Relaxed structures: Ag2GeS2Se

Films of Ag2GeS2Se with (100) faces were cut to different thicknesses. Each has the bulk's composition, and bare surfaces. Indices refer to the conventional cell of the ordered crystal (Cmc21). The in-plane lattice was held at the bulk's, and all atoms relaxed.

Ag2GeS2Se (Cmc21), relaxed in r2SCAN+D3(BJ):
{"group": "Cmc2_1", "cell": {"a": 11.836, "b": 7.075, "c": 6.615}, "sites": [["Ag", "8b", 0.1668, 0.1402, 0.5018], ["Ge", "4a", 0, 0.3354, 0.0433], ["S", "8b", 0.1565, 0.1926, 0.127], ["Se", "4a", 0, 0.3456, 0.6718]]}

The (100) surface of Ag2GeS2Se (Cmc21), 5.9 Å film, relaxed in HSE06:
12
Lattice="6.6531 0 0 0 7.15 0 0 0 16.9741" pbc="T T F"
S 0.93 2.009 6.566
S 4.256 5.141 6.566
Ag 3.133 2.995 6.905
Ag 6.459 4.155 6.905
Ge 0.405 1.098 8.487
Se 4.594 1.142 8.487
Se 1.267 6.008 8.487
Ge 3.731 6.052 8.487
Ag 3.133 2.995 10.069
Ag 6.459 4.155 10.069
S 0.93 2.009 10.408
S 4.256 5.141 10.408

The (100) surface of Ag2GeS2Se (Cmc21), 5.9 Å film, relaxed in PBEsol:
12
Lattice="6.6175 0 0 0 6.9831 0 0 0 16.9741" pbc="T T F"
S 0.954 1.973 6.552
S 4.263 5.01 6.552
Ag 3.099 2.947 6.976
Ag 6.408 4.036 6.976
Ge 0.401 1.073 8.487
Se 4.547 1.187 8.487
Se 1.238 5.796 8.487
Ge 3.709 5.91 8.487
Ag 3.099 2.947 9.998
Ag 6.408 4.036 9.998
S 0.954 1.973 10.422
S 4.263 5.01 10.422

The (100) surface of Ag2GeS2Se (Cmc21), 5.9 Å film, relaxed in r2SCAN:
12
Lattice="6.6524 0 0 0 7.1125 0 0 0 16.9741" pbc="T T F"
S 0.967 1.967 6.567
S 4.293 5.146 6.567
Ag 3.091 3.068 6.953
Ag 6.417 4.044 6.953
Ge 0.409 1.055 8.487
Se 4.598 1.183 8.487
Se 1.271 5.929 8.487
Ge 3.735 6.058 8.487
Ag 3.091 3.068 10.021
Ag 6.417 4.044 10.021
S 0.967 1.967 10.407
S 4.293 5.146 10.407

The (100) surface of Ag2GeS2Se (Cmc21), 5.9 Å film, relaxed in r2SCAN+D3(BJ):
12
Lattice="6.6142 0 0 0 7.0748 0 0 0 16.9741" pbc="T T F"
S 0.961 1.943 6.562
S 4.268 5.131 6.562
Ag 3.08 3.048 6.949
Ag 6.387 4.027 6.949
Ge 0.404 1.049 8.487
Se 4.562 1.189 8.487
Se 1.255 5.886 8.487
Ge 3.711 6.026 8.487
Ag 3.08 3.048 10.025
Ag 6.387 4.027 10.025
S 0.961 1.943 10.412
S 4.268 5.131 10.412

The (100) surface of Ag2GeS2Se (Cmc21), 11.8 Å film, relaxed in HSE06:
24
Lattice="6.6531 0 0 0 7.15 0 0 0 22.8756" pbc="T T F"
S 0.87 2.014 6.526
S 4.197 5.136 6.526
Ag 3.033 3.039 6.932
Ag 6.359 4.111 6.932
Se 4.542 1.113 8.415
Se 1.216 6.037 8.415
Ge 0.351 1.128 8.455
Ge 3.678 6.022 8.455
S 0.905 2.176 10.294
S 4.232 4.974 10.294
Ag 3.422 2.561 10.424
Ag 0.096 4.589 10.424
Ag 0.096 1.014 12.451
Ag 3.422 6.136 12.451
S 4.232 1.399 12.582
S 0.905 5.751 12.582
Ge 3.678 2.447 14.42
Ge 0.351 4.703 14.42
Se 1.216 2.462 14.46
Se 4.542 4.688 14.46
Ag 6.359 0.536 15.944
Ag 3.033 6.614 15.944
S 4.197 1.561 16.35
S 0.87 5.589 16.35

The (100) surface of Ag2GeS2Se (Cmc21), 11.8 Å film, relaxed in PBEsol:
24
Lattice="6.6175 0 0 0 6.9831 0 0 0 22.8756" pbc="T T F"
S 0.911 1.971 6.654
S 4.22 5.012 6.654
Ag 2.952 3.061 7.163
Ag 6.26 3.923 7.163
Se 4.511 1.159 8.401
Se 1.202 5.825 8.401
Ge 0.351 1.094 8.6
Ge 3.659 5.889 8.6
S 0.937 2.153 10.439
Ag 3.393 2.491 10.356
Ag 0.084 4.492 10.356
S 4.246 4.831 10.439
S 4.246 1.339 12.436
S 0.937 5.644 12.436
Ag 0.084 1.001 12.52
Ag 3.393 5.982 12.52
Ge 3.659 2.398 14.276
Ge 0.351 4.585 14.276
Se 1.202 2.333 14.474
Se 4.511 4.65 14.474
Ag 6.26 0.431 15.713
Ag 2.952 6.552 15.713
S 4.22 1.521 16.222
S 0.911 5.462 16.222

The (100) surface of Ag2GeS2Se (Cmc21), 11.8 Å film, relaxed in r2SCAN:
24
Lattice="6.6524 0 0 0 7.1125 0 0 0 22.8756" pbc="T T F"
S 0.9 1.997 6.585
S 4.226 5.116 6.585
Ag 2.994 3.089 7.068
Ag 6.32 4.024 7.068
Se 4.542 1.14 8.417
Se 1.215 5.972 8.417
Ge 0.352 1.103 8.509
Ge 3.679 6.009 8.509
S 0.922 2.142 10.353
Ag 3.412 2.589 10.386
Ag 0.086 4.523 10.386
S 4.248 4.97 10.353
Ag 0.086 0.967 12.489
S 4.248 1.414 12.522
S 0.922 5.699 12.522
Ag 3.412 6.146 12.489
Ge 3.679 2.453 14.367
Ge 0.352 4.66 14.367
Se 1.215 2.416 14.458
Se 4.542 4.697 14.458
Ag 6.32 0.468 15.808
Ag 2.994 6.645 15.808
S 4.226 1.56 16.291
S 0.9 5.553 16.291

The (100) surface of Ag2GeS2Se (Cmc21), 11.8 Å film, relaxed in r2SCAN+D3(BJ):
24
Lattice="6.6142 0 0 0 7.0748 0 0 0 22.8756" pbc="T T F"
S 0.886 1.998 6.585
S 4.193 5.077 6.585
Ag 3.019 3.015 7.121
Ag 6.326 4.059 7.121
Ge 0.346 1.106 8.501
Se 4.506 1.134 8.466
Se 1.199 5.941 8.466
Ge 3.654 5.968 8.501
S 0.911 2.128 10.353
Ag 3.379 2.593 10.422
Ag 0.071 4.482 10.422
S 4.218 4.947 10.353
Ag 0.071 0.945 12.454
S 4.218 1.409 12.522
S 0.911 5.665 12.522
Ag 3.379 6.13 12.454
Se 1.199 2.403 14.41
Ge 3.654 2.431 14.374
Ge 0.346 4.644 14.374
Se 4.506 4.671 14.41
Ag 6.326 0.522 15.755
Ag 3.019 6.553 15.755
S 4.193 1.54 16.291
S 0.886 5.535 16.291

The (100) surface of Ag2GeS2Se (Cmc21), 17.7 Å film, relaxed in HSE06:
36
Lattice="6.6531 0 0 0 7.15 0 0 0 28.7771" pbc="T T F"
S 0.84 2.051 6.459
S 4.167 5.099 6.459
Ag 3.065 2.956 6.905
Ag 6.392 4.194 6.905
Se 4.52 1.094 8.376
Ge 0.331 1.151 8.377
Ge 3.658 5.999 8.377
Se 1.193 6.056 8.376
S 0.875 2.191 10.225
S 4.202 4.959 10.225
Ag 3.391 2.553 10.381
Ag 0.064 4.597 10.381
Ag 0.054 1.025 12.367
Ag 3.381 6.125 12.367
S 4.19 1.38 12.532
S 0.864 5.77 12.532
Ge 3.651 2.395 14.389
Se 1.187 2.5 14.389
Se 4.513 4.65 14.389
Ge 0.324 4.755 14.389
S 4.19 1.38 16.245
S 0.864 5.77 16.245
Ag 0.054 1.025 16.41
Ag 3.381 6.125 16.41
Ag 3.391 2.553 18.396
Ag 0.064 4.597 18.396
S 0.875 2.191 18.553
S 4.202 4.959 18.553
Se 4.52 1.094 20.401
Ge 0.331 1.151 20.4
Ge 3.658 5.999 20.4
Se 1.193 6.056 20.401
Ag 3.065 2.956 21.872
Ag 6.392 4.194 21.872
S 0.84 2.051 22.318
S 4.167 5.099 22.318

The (100) surface of Ag2GeS2Se (Cmc21), 17.7 Å film, relaxed in PBEsol:
36
Lattice="6.6175 0 0 0 6.9831 0 0 0 28.7771" pbc="T T F"
S 0.889 2.006 6.624
S 4.198 4.977 6.624
Ag 2.992 2.981 7.169
Ag 6.301 4.002 7.169
Se 4.497 1.136 8.451
Se 1.188 5.848 8.451
Ge 0.345 1.125 8.564
Ge 3.654 5.858 8.564
S 0.913 2.186 10.409
Ag 3.374 2.455 10.413
Ag 0.065 4.528 10.413
S 4.222 4.797 10.409
Ag 0.011 1.009 12.424
Ag 3.32 5.974 12.424
S 4.177 1.313 12.515
S 0.868 5.67 12.515
Ge 3.617 2.328 14.389
Se 1.147 2.38 14.389
Se 4.455 4.603 14.389
Ge 0.308 4.655 14.389
S 4.177 1.313 16.262
S 0.868 5.67 16.262
Ag 0.011 1.009 16.353
Ag 3.32 5.974 16.353
S 0.913 2.186 18.368
Ag 3.374 2.455 18.364
Ag 0.065 4.528 18.364
S 4.222 4.797 18.368
Ge 0.345 1.125 20.213
Ge 3.654 5.858 20.213
Se 4.497 1.136 20.326
Se 1.188 5.848 20.326
Ag 2.992 2.981 21.608
Ag 6.301 4.002 21.608
S 0.889 2.006 22.153
S 4.198 4.977 22.153

The (100) surface of Ag2GeS2Se (Cmc21), 17.7 Å film, relaxed in r2SCAN:
36
Lattice="6.6524 0 0 0 7.1125 0 0 0 28.7771" pbc="T T F"
S 0.877 2.024 6.535
S 4.204 5.088 6.535
Ag 3.024 3.024 7.055
Ag 6.35 4.088 7.055
Se 4.526 1.122 8.414
Se 1.2 5.99 8.414
Ge 0.34 1.125 8.453
Ge 3.666 5.987 8.453
S 0.898 2.169 10.3
S 4.224 4.943 10.3
Ag 3.393 2.564 10.389
Ag 0.067 4.548 10.389
Ag 0.031 0.985 12.395
Ag 3.357 6.127 12.395
S 4.192 1.385 12.528
S 0.866 5.728 12.528
Ge 3.636 2.395 14.389
Se 1.167 2.455 14.389
Ge 0.309 4.718 14.389
Se 4.493 4.657 14.389
S 4.192 1.385 16.249
S 0.866 5.728 16.249
Ag 0.031 0.985 16.382
Ag 3.357 6.127 16.382
Ag 3.393 2.564 18.388
Ag 0.067 4.548 18.388
S 0.898 2.169 18.477
S 4.224 4.943 18.477
Ge 0.34 1.125 20.324
Ge 3.666 5.987 20.324
Se 4.526 1.122 20.364
Se 1.2 5.99 20.364
Ag 3.024 3.024 21.722
Ag 6.35 4.088 21.722
S 0.877 2.024 22.242
S 4.204 5.088 22.242

The (100) surface of Ag2GeS2Se (Cmc21), 17.7 Å film, relaxed in r2SCAN+D3(BJ):
36
Lattice="6.6142 0 0 0 7.0748 0 0 0 28.7771" pbc="T T F"
S 0.87 2.015 6.566
S 4.178 5.06 6.566
Ag 3.032 2.98 7.123
Ag 6.339 4.095 7.123
Ge 0.337 1.121 8.479
Se 4.496 1.121 8.476
Se 1.189 5.954 8.476
Ge 3.644 5.954 8.479
S 0.893 2.147 10.333
S 4.2 4.928 10.333
Ag 3.362 2.578 10.429
Ag 0.055 4.497 10.429
Ag 0.028 0.966 12.413
Ag 3.335 6.109 12.413
S 4.17 1.385 12.534
S 0.863 5.689 12.534
Se 1.154 2.431 14.389
Ge 3.61 2.389 14.389
Se 4.461 4.644 14.389
Ge 0.303 4.686 14.389
S 4.17 1.385 16.244
S 0.863 5.689 16.244
Ag 0.028 0.966 16.365
Ag 3.335 6.109 16.365
Ag 3.362 2.578 18.348
Ag 0.055 4.497 18.348
S 0.893 2.147 18.445
S 4.2 4.928 18.445
Ge 0.337 1.121 20.298
Se 4.496 1.121 20.301
Se 1.189 5.954 20.301
Ge 3.644 5.954 20.298
Ag 3.032 2.98 21.654
Ag 6.339 4.095 21.654
S 0.87 2.015 22.211
S 4.178 5.06 22.211
